Relaxed crystal structures

CeCuPN (P4/nmm), relaxed in r2SCAN:
{"group": "P4/nmm", "origin": 2, "cell": {"a": 3.947, "c": 8.15}, "sites": [["Ce", "2c", 0.25, 0.25, 0.3615], ["Cu", "2a", 0.75, 0.25, 0], ["P", "2c", 0.25, 0.25, 0.8482], ["N", "2b", 0.75, 0.25, 0.5]]}

CeIrAsN (P4/nmm), relaxed in r2SCAN:
{"group": "P4/nmm", "origin": 2, "cell": {"a": 4.037, "c": 8.453}, "sites": [["Ce", "2c", 0.25, 0.25, 0.372], ["Ir", "2a", 0.75, 0.25, 0], ["As", "2c", 0.25, 0.25, 0.8349], ["N", "2b", 0.75, 0.25, 0.5]]}

CeCuAsN (P4/nmm), relaxed in r2SCAN:
{"group": "P4/nmm", "origin": 2, "cell": {"a": 4.009, "c": 8.34}, "sites": [["Ce", "2c", 0.25, 0.25, 0.368], ["Cu", "2a", 0.75, 0.25, 0], ["As", "2c", 0.25, 0.25, 0.838], ["N", "2b", 0.75, 0.25, 0.5]]}

CeRhAsN (P4/nmm), relaxed in r2SCAN:
{"group": "P4/nmm", "origin": 2, "cell": {"a": 4.024, "c": 8.484}, "sites": [["Ce", "2c", 0.25, 0.25, 0.372], ["Rh", "2a", 0.75, 0.25, 0], ["As", "2c", 0.25, 0.25, 0.8379], ["N", "2b", 0.75, 0.25, 0.5]]}
